Relaxed point defects in Tb3Au3Sb4 (I-43d)

Each is one defect in a periodic cell, named by the atoms that it adds and removes. Nearby atoms may have rearranged, and its site needn't be the most stable one. Unless it was free, the lattice is the bulk crystal's, which may come from another functional.

One Sb vacancy (Au18Sb23Tb18, charge +3), relaxed in r2SCAN:
59
Lattice="0 -9.9062 0 0 0 9.9062 -14.8593 -4.9531 4.9531" pbc="T T T"
Sb -0.817 -5.978 0.94
Sb -3.295 -1.621 1.569
Tb -6.241 -9.918 2.48
Au -1.272 -9.917 2.548
Tb -3.773 -4.958 2.467
Sb -3.356 -8.282 3.31
Sb -6.604 -6.535 3.361
Tb -9.852 -7.482 3.716
Au -4.928 -2.46 3.691
Tb -0.039 -7.432 3.88
Sb -9.056 -10.752 4.087
Sb -0.895 -4.112 4.078
Sb -10.958 -4.024 4.13
Tb -12.344 -10.976 4.913
Au -12.282 -6.228 4.92
Au -7.383 -8.667 4.959
Au -2.526 -6.198 4.952
Tb -7.428 -3.693 4.955
Tb -2.525 -1.232 4.992
Sb -5.794 -10.777 5.815
Sb -4.092 -4.076 5.819
Au -0.025 -2.443 6.128
Au -9.925 -12.373 6.159
Tb -14.835 -7.531 6.236
Tb -4.947 -7.429 6.26
Sb -11.568 -8.302 6.603
Sb -1.632 -8.305 6.606
Sb -8.262 -6.572 6.572
Tb -8.659 -9.914 7.419
Tb -10.985 -5.002 7.428
Au -6.187 -4.918 7.428
Tb -1.256 -4.917 7.379
Au -13.639 -9.984 7.484
Au -3.71 -9.951 7.485
Sb -11.522 -11.532 8.253
Sb -8.299 -3.323 8.255
Sb -1.533 -1.579 8.343
Au -9.867 -7.455 8.671
Tb -4.929 -2.501 8.72
Sb -13.951 -5.757 8.86
Sb -5.835 -9.058 9.047
Sb -4.115 -5.811 9.059
Au -12.316 -13.635 9.832
Au -7.411 -11.163 9.89
Tb -12.376 -8.663 9.888
Tb -2.577 -8.608 9.89
Tb -7.446 -6.138 9.918
Au -2.399 -3.779 9.922
Sb -9.021 -9.048 10.762
Sb -10.781 -5.834 10.757
Tb -9.891 -12.37 11.102
Au -5.013 -7.433 11.161
Sb -13.186 -11.569 11.515
Sb -6.623 -3.341 11.557
Au -11.138 -9.882 12.32
Tb -13.577 -4.95 12.269
Au -8.759 -4.95 12.435
Sb -13.278 -8.267 13.203
Au -14.838 -12.284 13.607

One Sb vacancy (Au18Sb23Tb18, charge -3), relaxed in r2SCAN:
59
Lattice="0 -9.9062 0 0 0 9.9062 -14.8593 -4.9531 4.9531" pbc="T T T"
Sb -0.838 -5.881 0.846
Sb -3.336 -1.598 1.644
Au -1.177 -9.759 2.386
Tb -6.193 -9.902 2.475
Tb -3.737 -4.946 2.452
Sb -6.55 -6.577 3.32
Sb -3.385 -8.277 3.396
Tb -9.908 -7.415 3.716
Au -4.945 -2.456 3.732
Tb -0.075 -7.481 3.771
Sb -9.056 -10.788 4.072
Sb -10.863 -4.142 4.098
Sb -0.882 -4.077 4.084
Tb -12.437 -11.13 4.828
Tb -7.438 -3.715 4.927
Tb -2.422 -1.189 4.93
Au -7.432 -8.675 4.975
Au -12.462 -6.169 5.035
Au -2.493 -6.142 4.958
Sb -5.821 -10.77 5.843
Sb -4.103 -4.062 5.839
Au -9.943 -12.441 6.146
Tb -4.955 -7.431 6.19
Tb -14.84 -7.262 6.266
Sb -11.496 -8.346 6.557
Sb -1.632 -8.257 6.561
Sb -8.3 -6.559 6.559
Tb -8.754 -9.954 7.409
Au -13.66 -9.934 7.401
Au -3.692 -9.918 7.45
Tb -11.219 -5.045 7.395
Au -6.21 -4.918 7.425
Tb -1.214 -4.954 7.467
Sb -11.603 -11.613 8.221
Sb -8.343 -3.356 8.29
Sb -1.589 -1.585 8.315
Au -9.879 -7.425 8.669
Tb -4.91 -2.469 8.709
Sb -5.825 -9.049 9.03
Sb -14.037 -5.793 9.011
Sb -4.087 -5.8 9.031
Au -12.386 -13.666 9.936
Au -7.426 -11.167 9.882
Tb -12.413 -8.686 9.853
Tb -2.289 -8.622 9.918
Tb -7.406 -6.203 9.913
Au -2.398 -3.701 9.934
Sb -9.004 -9.048 10.74
Sb -10.768 -5.851 10.791
Tb -9.926 -12.429 11.148
Au -4.889 -7.467 11.113
Au -14.842 -7.428 11.169
Sb -13.219 -11.454 11.46
Sb -6.558 -3.348 11.517
Au -11.104 -9.858 12.329
Au -8.671 -4.952 12.402
Tb -13.623 -4.938 12.528
Sb -13.225 -8.305 13.25
Au -14.743 -12.461 13.647

One Sb vacancy (Au18Sb23Tb18, charge -1), relaxed in r2SCAN:
59
Lattice="0 -9.9062 0 0 0 9.9062 -14.8593 -4.9531 4.9531" pbc="T T T"
Sb -0.797 -5.934 0.871
Sb -3.332 -1.615 1.637
Au -1.186 -9.825 2.398
Tb -6.213 -9.915 2.487
Tb -3.772 -4.95 2.484
Sb -6.573 -6.565 3.32
Sb -3.372 -8.299 3.384
Tb -0.08 -7.481 3.748
Tb -9.892 -7.43 3.702
Au -4.933 -2.447 3.737
Sb -9.061 -10.762 4.067
Sb -10.905 -4.065 4.082
Sb -0.893 -4.088 4.088
Tb -12.396 -11.059 4.893
Tb -7.426 -3.716 4.935
Tb -2.445 -1.199 4.948
Au -7.413 -8.666 4.97
Au -2.483 -6.171 4.963
Au -12.392 -6.149 4.954
Sb -4.099 -4.073 5.842
Sb -5.813 -10.768 5.856
Au -9.912 -12.412 6.14
Tb -4.942 -7.441 6.218
Tb -14.84 -7.333 6.242
Au -0.016 -2.486 6.199
Sb -11.555 -8.286 6.544
Sb -1.62 -8.289 6.593
Sb -8.286 -6.563 6.568
Tb -8.69 -9.939 7.422
Tb -11.116 -5.01 7.392
Au -6.199 -4.932 7.435
Au -13.652 -9.93 7.465
Au -3.686 -9.932 7.474
Tb -1.235 -4.956 7.459
Sb -11.56 -11.561 8.216
Sb -8.328 -3.348 8.275
Sb -1.579 -1.603 8.339
Au -9.897 -7.44 8.656
Tb -4.917 -2.488 8.705
Sb -5.821 -9.062 9.042
Sb -14.029 -5.787 8.979
Sb -4.092 -5.83 9.052
Au -12.374 -13.636 9.858
Au -7.427 -11.174 9.89
Tb -12.411 -8.618 9.885
Tb -2.364 -8.65 9.948
Tb -7.413 -6.197 9.919
Au -2.421 -3.743 9.957
Sb -9.021 -9.047 10.747
Sb -10.773 -5.821 10.764
Tb -9.921 -12.402 11.135
Au -4.924 -7.473 11.14
Sb -13.215 -11.52 11.491
Sb -6.577 -3.351 11.542
Au -11.14 -9.874 12.316
Tb -13.625 -4.944 12.345
Au -8.706 -4.948 12.416
Sb -13.251 -8.277 13.242
Au -14.762 -12.413 13.631

One interstitial Sb atom (Au18Sb25Tb18, charge +1), relaxed in r2SCAN:
61
Lattice="0 -9.9062 0 0 0 9.9062 -14.8593 -4.9531 4.9531" pbc="T T T"
Sb -3.241 -1.695 1.592
Sb -1.702 -6.635 1.704
Tb -6.299 -9.935 2.434
Au -1.215 -9.815 2.527
Tb -3.966 -4.865 2.466
Sb -6.563 -6.622 3.347
Sb -3.494 -8.505 3.436
Au -4.948 -2.338 3.682
Tb -9.818 -7.487 3.808
Sb -9.007 -10.812 4.103
Sb -10.703 -4.207 4.12
Sb -0.846 -4.189 4.052
Au -2.598 -6.27 4.816
Tb -12.128 -11.399 4.925
Tb -7.355 -3.782 4.941
Tb -2.399 -1.348 4.943
Au -7.343 -8.716 4.992
Au -12.369 -6.238 4.987
Sb -13.944 -14.011 5.838
Sb -5.837 -10.837 5.848
Sb -4.155 -4.089 5.766
Au -9.755 -12.516 6.213
Tb -4.938 -7.462 6.282
Tb -14.78 -7.267 6.43
Sb -11.468 -8.33 6.611
Sb -1.624 -8.302 6.585
Sb -8.258 -6.613 6.581
Tb -1.458 -5.025 7.189
Au -3.706 -10.005 7.318
Au -13.577 -9.987 7.443
Tb -8.674 -9.951 7.415
Tb -11.117 -5.023 7.459
Au -6.165 -4.975 7.466
Sb -1.611 -1.677 8.213
Sb -11.484 -11.612 8.25
Sb -8.271 -3.426 8.325
Au -9.832 -7.464 8.69
Tb -4.9 -2.53 8.674
Tb -14.729 -12.461 8.91
Sb -5.791 -9.124 9.015
Sb -4.068 -5.896 9.051
Sb -13.968 -5.842 9.136
Au -7.41 -11.205 9.84
Tb -2.477 -8.936 9.83
Tb -12.317 -8.809 9.85
Tb -7.367 -6.256 9.903
Au -2.459 -3.78 9.872
Au -12.207 -13.707 9.966
Sb -9.002 -9.111 10.76
Sb -10.729 -5.937 10.815
Au -14.812 -7.576 11.136
Au -4.957 -7.532 11.141
Tb -9.825 -12.441 11.178
Sb -13.125 -11.61 11.545
Sb -6.607 -3.339 11.535
Au -11.084 -9.943 12.376
Tb -13.648 -4.977 12.384
Au -8.644 -5.05 12.376
Sb -13.055 -8.191 13.112
Au -14.809 -12.478 13.606
Sb -14.747 -9.88 14.757

One interstitial Sb atom (Au18Sb25Tb18, charge +3), relaxed in r2SCAN:
61
Lattice="0 -9.9062 0 0 0 9.9062 -14.8593 -4.9531 4.9531" pbc="T T T"
Sb -3.234 -1.628 1.596
Sb -1.419 -6.961 1.795
Tb -6.335 -9.973 2.437
Tb -3.93 -4.921 2.376
Au -1.226 -9.739 2.502
Sb -3.561 -8.47 3.378
Sb -6.558 -6.623 3.363
Au -4.927 -2.415 3.646
Tb -9.8 -7.508 3.805
Sb -0.83 -4.163 4.03
Sb -9.007 -10.817 4.124
Sb -10.729 -4.186 4.155
Au -2.567 -6.269 4.747
Tb -2.404 -1.345 4.914
Tb -12.133 -11.354 4.989
Au -7.346 -8.729 4.995
Au -12.324 -6.27 4.963
Tb -7.353 -3.784 4.958
Sb -4.131 -4.13 5.697
Sb -13.886 -14.009 5.789
Sb -5.826 -10.861 5.798
Au -9.756 -12.503 6.231
Tb -4.951 -7.455 6.248
Tb -14.79 -7.248 6.401
Sb -11.464 -8.33 6.597
Sb -1.641 -8.261 6.592
Sb -8.244 -6.618 6.593
Tb -1.486 -4.966 7.165
Au -3.715 -10.018 7.265
Au -13.556 -9.948 7.442
Tb -8.669 -9.948 7.432
Tb -11.096 -5.017 7.467
Au -6.135 -4.975 7.462
Sb -1.622 -1.684 8.192
Sb -11.473 -11.613 8.286
Sb -8.259 -3.433 8.325
Tb -4.931 -2.503 8.649
Au -9.862 -7.463 8.691
Au -0.002 -7.487 8.683
Sb -5.839 -9.117 8.969
Tb -14.615 -12.408 9.113
Sb -4.057 -5.878 9.076
Sb -13.998 -5.759 9.092
Tb -2.618 -8.892 9.739
Au -7.414 -11.211 9.844
Sb -0.011 -4.943 9.83
Tb -12.298 -8.836 9.871
Tb -7.412 -6.228 9.896
Au -2.498 -3.735 9.892
Au -12.154 -13.726 10.018
Sb -9.019 -9.117 10.765
Sb -10.726 -5.963 10.848
Au -14.791 -7.534 11.092
Au -5.034 -7.549 11.111
Tb -9.803 -12.434 11.209
Sb -6.587 -3.363 11.519
Sb -13.082 -11.635 11.644
Au -11.087 -9.934 12.415
Tb -13.684 -4.983 12.396
Au -8.65 -5.043 12.415
Sb -13.113 -8.22 13.129

One interstitial Sb atom (Au18Sb25Tb18, charge -1), loosely relaxed in r2SCAN:
61
Lattice="0 -9.9062 0 0 0 9.9062 -14.8593 -4.9531 4.9531" pbc="T T T"
Sb -0.021 -0.007 0.04
Sb -0.835 -5.873 0.942
Tb -0.005 -2.713 1.419
Sb -3.395 -1.652 1.575
Tb -6.203 -9.918 2.47
Tb -3.774 -4.971 2.465
Au -1.336 -9.972 2.595
Sb -3.395 -8.294 3.27
Sb -6.591 -6.556 3.342
Tb -9.876 -7.441 3.727
Au -4.955 -2.48 3.69
Sb -9.021 -10.727 4.027
Tb -0.021 -7.436 3.964
Sb -0.941 -4.152 4.138
Sb -10.808 -4.03 4.109
Au -12.266 -6.219 4.804
Au -7.388 -8.671 4.939
Tb -7.418 -3.733 4.923
Tb -2.538 -1.252 4.949
Tb -12.21 -10.932 5.003
Au -2.588 -6.233 4.952
Sb -5.842 -10.8 5.804
Sb -4.125 -4.101 5.786
Au -0.001 -2.477 6.139
Au -9.754 -12.325 6.164
Tb -4.976 -7.455 6.188
Sb -13.31 -13.252 6.536
Sb -1.677 -8.283 6.612
Sb -11.57 -8.22 6.59
Sb -8.262 -6.587 6.557
Tb -8.62 -9.896 7.428
Au -3.753 -9.907 7.445
Tb -1.273 -5 7.412
Tb -10.949 -4.93 7.414
Au -6.203 -4.944 7.391
Au -13.563 -9.975 7.656
Sb -1.774 -1.804 8.13
Sb -8.263 -3.332 8.293
Sb -11.292 -11.404 8.375
Au -9.85 -7.473 8.652
Tb -4.949 -2.508 8.673
Sb -5.865 -9.048 9.017
Sb -13.991 -5.78 8.995
Sb -4.148 -5.779 9.03
Tb -2.647 -8.47 9.819
Au -12.209 -13.576 9.88
Au -7.384 -11.159 9.91
Tb -12.353 -8.556 9.913
Tb -7.456 -6.155 9.899
Au -2.43 -3.766 9.955
Sb -10.722 -5.825 10.744
Sb -8.993 -9.033 10.772
Au -5.052 -7.405 11.124
Tb -9.846 -12.353 11.174
Sb -13.182 -11.517 11.523
Sb -6.602 -3.376 11.523
Tb -13.555 -4.967 12.16
Au -11.139 -9.819 12.305
Au -8.714 -4.959 12.435
Sb -13.296 -8.311 13.199
Au -14.716 -12.199 13.636

One interstitial Sb atom (Au18Sb25Tb18, charge +2, atomic moments summing to 0.7 μB), relaxed in r2SCAN:
61
Lattice="0 -9.9062 0 0 0 9.9062 -14.8593 -4.9531 4.9531" pbc="T T T"
Sb -3.232 -1.656 1.598
Sb -1.537 -6.811 1.75
Tb -6.316 -9.965 2.437
Tb -3.932 -4.921 2.413
Au -1.218 -9.726 2.499
Sb -3.54 -8.482 3.411
Sb -6.564 -6.624 3.353
Au -4.93 -2.398 3.659
Tb -9.81 -7.498 3.804
Sb -0.837 -4.174 4.046
Sb -9.009 -10.818 4.115
Sb -10.717 -4.198 4.137
Au -2.584 -6.272 4.797
Tb -2.397 -1.335 4.914
Tb -12.136 -11.376 4.962
Au -7.346 -8.726 4.991
Au -12.347 -6.257 4.976
Tb -7.354 -3.787 4.951
Sb -4.141 -4.11 5.732
Sb -13.907 -14.015 5.809
Sb -5.83 -10.855 5.812
Au -9.758 -12.512 6.223
Tb -4.948 -7.46 6.265
Tb -14.791 -7.239 6.422
Sb -11.46 -8.332 6.602
Sb -1.631 -8.279 6.59
Sb -8.25 -6.619 6.586
Tb -1.469 -4.984 7.177
Au -3.712 -10.015 7.279
Au -13.565 -9.953 7.442
Tb -8.669 -9.952 7.424
Tb -11.109 -5.024 7.464
Au -6.148 -4.98 7.468
Sb -1.618 -1.684 8.197
Sb -11.48 -11.613 8.27
Sb -8.266 -3.433 8.326
Au -9.846 -7.466 8.691
Tb -4.916 -2.519 8.655
Tb -14.661 -12.419 9.027
Sb -5.819 -9.129 8.985
Sb -4.058 -5.894 9.066
Sb -13.992 -5.784 9.111
Au -7.411 -11.215 9.845
Tb -2.561 -8.916 9.771
Tb -12.304 -8.827 9.862
Tb -7.393 -6.242 9.901
Au -2.487 -3.755 9.888
Au -12.179 -13.718 9.996
Sb -9.01 -9.12 10.764
Sb -10.73 -5.953 10.832
Au -5.007 -7.552 11.123
Au -14.795 -7.544 11.109
Tb -9.813 -12.44 11.198
Sb -6.591 -3.36 11.526
Sb -13.103 -11.624 11.602
Au -11.088 -9.938 12.399
Tb -13.669 -4.973 12.398
Au -8.648 -5.046 12.395
Sb -13.085 -8.201 13.118
Au -14.847 -12.449 13.629
Sb -14.814 -9.872 14.772

One interstitial Sb atom (Au18Sb25Tb18, charge +4, atomic moments summing to 0.7 μB), relaxed in r2SCAN:
61
Lattice="0 -9.9062 0 0 0 9.9062 -14.8593 -4.9531 4.9531" pbc="T T T"
Sb -3.225 -1.629 1.6
Sb -1.451 -6.898 1.801
Tb -6.332 -9.969 2.44
Tb -3.944 -4.905 2.373
Au -1.224 -9.701 2.515
Sb -3.563 -8.467 3.384
Sb -6.559 -6.628 3.351
Au -4.93 -2.411 3.649
Tb -9.809 -7.506 3.807
Sb -0.818 -4.164 4.036
Sb -9.005 -10.816 4.12
Sb -10.734 -4.191 4.157
Au -2.557 -6.273 4.74
Tb -7.353 -3.786 4.948
Tb -2.405 -1.347 4.916
Tb -12.116 -11.354 4.987
Au -7.349 -8.73 4.994
Au -12.338 -6.269 4.975
Sb -4.13 -4.142 5.694
Sb -13.896 -14.001 5.791
Sb -5.828 -10.866 5.802
Au -9.752 -12.508 6.228
Tb -4.955 -7.454 6.244
Tb -14.798 -7.236 6.414
Sb -11.482 -8.342 6.605
Sb -1.641 -8.276 6.594
Sb -8.242 -6.622 6.588
Tb -1.491 -4.965 7.155
Au -3.716 -10.035 7.278
Au -13.576 -9.997 7.429
Tb -8.666 -9.957 7.433
Tb -11.079 -5.028 7.469
Au -6.142 -4.986 7.454
Sb -1.607 -1.676 8.2
Sb -11.47 -11.611 8.283
Sb -8.257 -3.437 8.324
Au -9.856 -7.473 8.685
Au -0.019 -7.46 8.696
Tb -4.933 -2.52 8.66
Sb -5.818 -9.131 8.97
Tb -14.616 -12.415 9.128
Sb -4.06 -5.863 9.066
Sb -14.004 -5.76 9.085
Tb -2.611 -8.902 9.732
Au -7.405 -11.209 9.84
Tb -12.3 -8.844 9.866
Tb -7.411 -6.231 9.902
Au -2.473 -3.737 9.9
Au -12.154 -13.726 10.013
Sb -9.019 -9.118 10.762
Sb -10.729 -5.967 10.836
Au -14.801 -7.526 11.098
Au -5.009 -7.537 11.102
Tb -9.797 -12.433 11.205
Sb -6.594 -3.359 11.518
Sb -13.09 -11.636 11.643
Au -11.089 -9.939 12.406
Tb -13.681 -4.971 12.394
Au -8.657 -5.046 12.413
Sb -13.105 -8.211 13.122
Sb -14.854 -9.891 14.793

One interstitial Tb atom (Au18Sb24Tb19, charge +3, atomic moments summing to 1.5 μB), relaxed in r2SCAN:
61
Lattice="0 -9.9062 0 0 0 9.9062 -14.8593 -4.9531 4.9531" pbc="T T T"
Sb -0.806 -5.808 0.81
Sb -3.229 -1.661 1.617
Au -1.198 -9.787 2.333
Tb -3.458 -4.946 2.261
Tb -6.075 -9.997 2.53
Sb -6.82 -6.831 3.132
Sb -3.301 -8.204 3.276
Au -4.775 -2.533 3.78
Tb -9.957 -7.448 3.875
Sb -0.963 -4.068 4.123
Sb -9.104 -10.703 4.171
Sb -10.817 -4.099 4.153
Sb -5.168 -5.195 4.822
Tb -2.368 -0.887 4.789
Tb -12.408 -11.1 4.981
Au -12.394 -6.21 5.016
Tb -7.656 -3.434 4.969
Au -7.371 -8.714 5.074
Au -2.478 -6.159 5.069
Sb -13.917 -13.982 5.85
Sb -5.772 -10.91 5.862
Au -0.076 -2.466 6.147
Tb -14.851 -7.45 6.238
Au -10.039 -12.324 6.269
Tb -4.925 -7.7 6.51
Tb -3.49 -3.449 6.492
Sb -11.557 -8.294 6.647
Sb -1.676 -8.297 6.618
Sb -8.258 -6.56 6.641
Au -6.182 -4.783 7.439
Au -13.664 -9.916 7.502
Tb -8.754 -9.868 7.491
Tb -0.831 -5.107 7.466
Tb -11.184 -4.959 7.478
Au -3.738 -10.209 7.556
Sb -8.362 -3.299 8.312
Sb -1.498 -1.586 8.312
Sb -11.56 -11.482 8.384
Tb -14.852 -12.373 8.727
Au -9.891 -7.383 8.715
Sb -14.021 -5.791 9.035
Sb -4.104 -5.787 8.964
Sb -5.844 -9.117 9.15
Tb -5.173 -2.455 9.146
Au -2.419 -3.727 9.671
Au -12.361 -13.633 9.905
Tb -2.498 -8.651 9.868
Tb -12.391 -8.629 9.928
Tb -7.467 -6.057 9.868
Au -7.627 -11.105 10.023
Sb -10.767 -5.791 10.821
Sb -9.05 -8.939 10.854
Au -4.956 -7.398 11.125
Tb -9.974 -12.387 11.255
Sb -13.153 -11.573 11.569
Sb -6.656 -3.282 11.667
Au -11.14 -9.843 12.408
Tb -13.56 -5.005 12.371
Au -8.707 -4.938 12.48
Sb -13.233 -8.242 13.23
Au -14.781 -12.542 13.639

One interstitial Tb atom (Au18Sb24Tb19, charge +4, atomic moments summing to 0.7 μB), loosely relaxed in r2SCAN:
61
Lattice="0 -9.9062 0 0 0 9.9062 -14.8593 -4.9531 4.9531" pbc="T T T"
Sb -0.802 -5.804 0.8
Sb -3.253 -1.719 1.64
Tb -3.436 -4.983 2.245
Au -1.23 -9.825 2.329
Tb -6.089 -10 2.533
Sb -6.832 -6.83 3.118
Sb -3.305 -8.197 3.258
Au -4.754 -2.546 3.811
Tb -9.963 -7.444 3.876
Sb -0.976 -4.076 4.146
Sb -9.105 -10.703 4.176
Sb -10.82 -4.09 4.159
Sb -5.144 -5.183 4.804
Tb -2.344 -0.837 4.804
Tb -12.407 -11.096 4.983
Au -12.394 -6.202 5.013
Tb -7.663 -3.435 4.972
Au -7.372 -8.714 5.074
Au -2.478 -6.174 5.063
Sb -13.939 -13.991 5.857
Sb -5.765 -10.92 5.877
Au -0.083 -2.438 6.149
Tb -14.835 -7.453 6.22
Au -10.041 -12.318 6.274
Tb -4.937 -7.699 6.506
Tb -3.48 -3.48 6.516
Sb -1.675 -8.292 6.621
Sb -8.249 -6.555 6.639
Sb -11.567 -8.281 6.662
Au -6.168 -4.777 7.424
Au -13.673 -9.915 7.502
Tb -8.76 -9.863 7.492
Tb -0.822 -5.11 7.458
Tb -11.179 -4.955 7.476
Au -3.73 -10.199 7.554
Sb -8.358 -3.296 8.305
Sb -1.502 -1.583 8.32
Sb -11.569 -11.479 8.388
Tb -14.849 -12.396 8.716
Au -9.888 -7.38 8.715
Sb -14.025 -5.791 9.023
Sb -4.099 -5.789 8.956
Sb -5.842 -9.123 9.14
Tb -5.179 -2.441 9.15
Au -2.417 -3.729 9.662
Au -12.359 -13.637 9.907
Tb -12.389 -8.626 9.935
Tb -2.484 -8.637 9.855
Tb -7.466 -6.048 9.866
Au -7.635 -11.105 10.023
Sb -10.764 -5.79 10.814
Sb -9.052 -8.94 10.853
Au -4.967 -7.414 11.113
Tb -9.981 -12.384 11.257
Sb -13.147 -11.57 11.565
Sb -6.658 -3.269 11.686
Au -11.139 -9.837 12.416
Tb -13.55 -4.997 12.372
Au -8.712 -4.93 12.481
Sb -13.234 -8.239 13.232
Au -14.77 -12.54 13.638

One interstitial Tb atom (Au18Sb24Tb19, charge +2, atomic moments summing to 0.8 μB), relaxed in r2SCAN:
61
Lattice="0 -9.9062 0 0 0 9.9062 -14.8593 -4.9531 4.9531" pbc="T T T"
Sb -0.812 -5.803 0.811
Sb -3.232 -1.637 1.599
Au -1.196 -9.78 2.327
Tb -3.471 -4.944 2.261
Tb -6.088 -9.993 2.532
Sb -6.83 -6.841 3.128
Sb -3.306 -8.201 3.284
Au -4.764 -2.51 3.774
Tb -9.945 -7.463 3.894
Sb -0.961 -4.067 4.112
Sb -9.105 -10.703 4.175
Sb -10.812 -4.1 4.159
Sb -5.184 -5.205 4.807
Tb -2.367 -0.894 4.787
Tb -12.405 -11.11 4.978
Au -12.387 -6.213 5.022
Tb -7.637 -3.411 4.973
Au -7.34 -8.717 5.077
Au -2.467 -6.149 5.085
Sb -13.906 -13.974 5.854
Sb -5.765 -10.932 5.884
Au -0.064 -2.472 6.143
Tb -14.857 -7.453 6.237
Au -10.036 -12.329 6.275
Tb -4.917 -7.7 6.491
Tb -3.516 -3.462 6.479
Sb -11.542 -8.31 6.635
Sb -1.648 -8.299 6.61
Sb -8.284 -6.56 6.649
Au -6.18 -4.805 7.436
Au -13.658 -9.917 7.494
Tb -8.746 -9.862 7.485
Tb -0.841 -5.103 7.462
Tb -11.174 -4.961 7.484
Au -3.729 -10.185 7.551
Sb -8.353 -3.31 8.329
Sb -1.501 -1.589 8.302
Sb -11.56 -11.484 8.383
Tb -14.852 -12.365 8.727
Au -9.904 -7.397 8.73
Sb -14.018 -5.793 9.029
Sb -4.098 -5.794 8.961
Tb -5.187 -2.446 9.113
Sb -5.861 -9.1 9.152
Au -2.435 -3.721 9.671
Au -12.366 -13.633 9.908
Tb -12.395 -8.638 9.921
Tb -2.507 -8.637 9.866
Tb -7.475 -6.054 9.861
Au -7.64 -11.104 10.029
Sb -10.765 -5.787 10.834
Sb -9.049 -8.938 10.865
Au -4.962 -7.386 11.13
Tb -9.976 -12.388 11.263
Sb -13.161 -11.573 11.569
Sb -6.649 -3.289 11.662
Au -11.147 -9.845 12.403
Tb -13.556 -5.019 12.376
Au -8.701 -4.931 12.497
Sb -13.235 -8.247 13.242
Au -14.782 -12.54 13.643

One interstitial Au atom (Au19Sb24Tb18, charge +1), loosely relaxed in r2SCAN:
61
Lattice="0 -9.9062 0 0 0 9.9062 -14.8593 -4.9531 4.9531" pbc="T T T"
Sb -0.854 -5.836 0.848
Sb -3.368 -1.628 1.589
Au -1.264 -9.851 2.369
Tb -3.754 -4.948 2.417
Tb -6.27 -9.912 2.482
Sb -3.394 -8.281 3.293
Sb -6.601 -6.6 3.369
Tb -0.016 -7.473 3.739
Au -4.979 -2.424 3.698
Tb -9.921 -7.471 3.757
Sb -9.084 -10.794 4.109
Sb -10.808 -4.133 4.111
Sb -0.924 -4.106 4.126
Tb -2.511 -1.08 4.797
Au -2.48 -6.243 4.919
Tb -7.5 -3.709 4.945
Tb -12.391 -11.148 4.976
Au -7.427 -8.715 4.997
Au -12.396 -6.249 4.962
Sb -4.349 -4.333 5.592
Sb -13.951 -14.018 5.849
Sb -5.817 -10.808 5.868
Au -9.937 -12.415 6.202
Tb -4.978 -7.511 6.247
Au -0.016 -2.488 6.207
Tb -14.827 -7.475 6.321
Sb -11.578 -8.339 6.602
Sb -1.65 -8.329 6.563
Sb -8.333 -6.595 6.575
Au -2.829 -2.85 7.077
Tb -8.746 -9.918 7.44
Tb -1.126 -5.154 7.437
Tb -11.19 -4.99 7.435
Au -13.666 -9.975 7.509
Au -3.719 -9.95 7.519
Au -6.261 -4.975 7.466
Sb -11.535 -11.537 8.307
Sb -8.362 -3.369 8.303
Sb -1.344 -1.355 8.579
Au -9.926 -7.446 8.675
Tb -5.126 -2.509 8.835
Sb -4.127 -5.799 9.044
Sb -5.874 -9.072 9.061
Sb -14.069 -5.818 9.054
Au -12.363 -13.651 9.88
Au -7.542 -11.149 9.933
Tb -12.409 -8.675 9.927
Tb -2.524 -8.531 9.921
Tb -7.486 -6.202 9.918
Au -2.426 -3.718 9.907
Sb -9.089 -9.039 10.789
Sb -10.786 -5.845 10.781
Au -5.035 -7.425 11.136
Tb -9.945 -12.417 11.188
Sb -13.217 -11.566 11.526
Sb -6.648 -3.345 11.558
Au -11.172 -9.898 12.394
Tb -13.53 -4.972 12.354
Au -8.707 -5.006 12.423
Sb -13.292 -8.329 13.258
Au -14.795 -12.49 13.634

Sb in place of one Au atom (Au17Sb25Tb18, charge -2), relaxed in r2SCAN:
60
Lattice="0 -9.9062 0 0 0 9.9062 -14.8593 -4.9531 4.9531" pbc="T T T"
Sb -0.871 -5.778 0.857
Sb -3.325 -1.495 1.565
Tb -6.259 -9.881 2.426
Au -1.198 -9.844 2.457
Tb -3.698 -4.9 2.491
Sb -3.312 -8.248 3.255
Sb -6.543 -6.564 3.37
Au -4.974 -2.383 3.6
Tb -9.957 -7.404 3.703
Sb -9.074 -10.765 4.039
Sb -0.855 -4.058 4.069
Sb -10.837 -4.044 4.093
Au -12.416 -6.165 4.928
Tb -2.44 -1.218 4.909
Tb -12.374 -11.07 4.954
Au -7.458 -8.683 4.952
Au -2.443 -6.165 4.953
Tb -7.172 -3.815 5.286
Sb -3.93 -3.873 5.693
Sb -13.983 -13.946 5.81
Sb -5.845 -10.819 5.795
Tb -4.817 -7.715 5.973
Au -9.906 -12.347 6.142
Tb -14.825 -7.402 6.224
Sb -8.623 -6.603 6.448
Sb -11.552 -8.271 6.561
Sb -1.624 -8.308 6.567
Au -13.632 -9.893 7.413
Tb -8.776 -9.869 7.445
Tb -11.195 -4.906 7.417
Tb -1.235 -4.917 7.426
Au -3.748 -10.062 7.507
Sb -6.097 -5.658 7.641
Sb -11.52 -11.488 8.285
Sb -8.396 -3.271 8.274
Sb -1.573 -1.609 8.271
Tb -5.083 -2.793 8.501
Tb -14.82 -12.329 8.677
Au -9.971 -7.379 8.71
Sb -5.872 -9.029 8.981
Sb -13.986 -5.777 9.028
Sb -3.717 -5.867 9.151
Au -12.359 -13.594 9.925
Au -7.37 -11.142 9.857
Tb -12.408 -8.666 9.874
Tb -2.434 -8.654 9.875
Au -2.429 -3.603 9.968
Tb -7.61 -6.222 10.106
Sb -9.084 -9.065 10.757
Sb -10.776 -5.778 10.85
Tb -9.876 -12.357 11.132
Au -14.82 -7.412 11.113
Au -4.987 -7.423 11.094
Sb -13.254 -11.478 11.488
Sb -6.591 -3.356 11.478
Au -11.182 -9.866 12.352
Tb -13.666 -4.92 12.368
Au -8.637 -4.848 12.617
Sb -13.282 -8.267 13.239
Au -14.806 -12.33 13.605
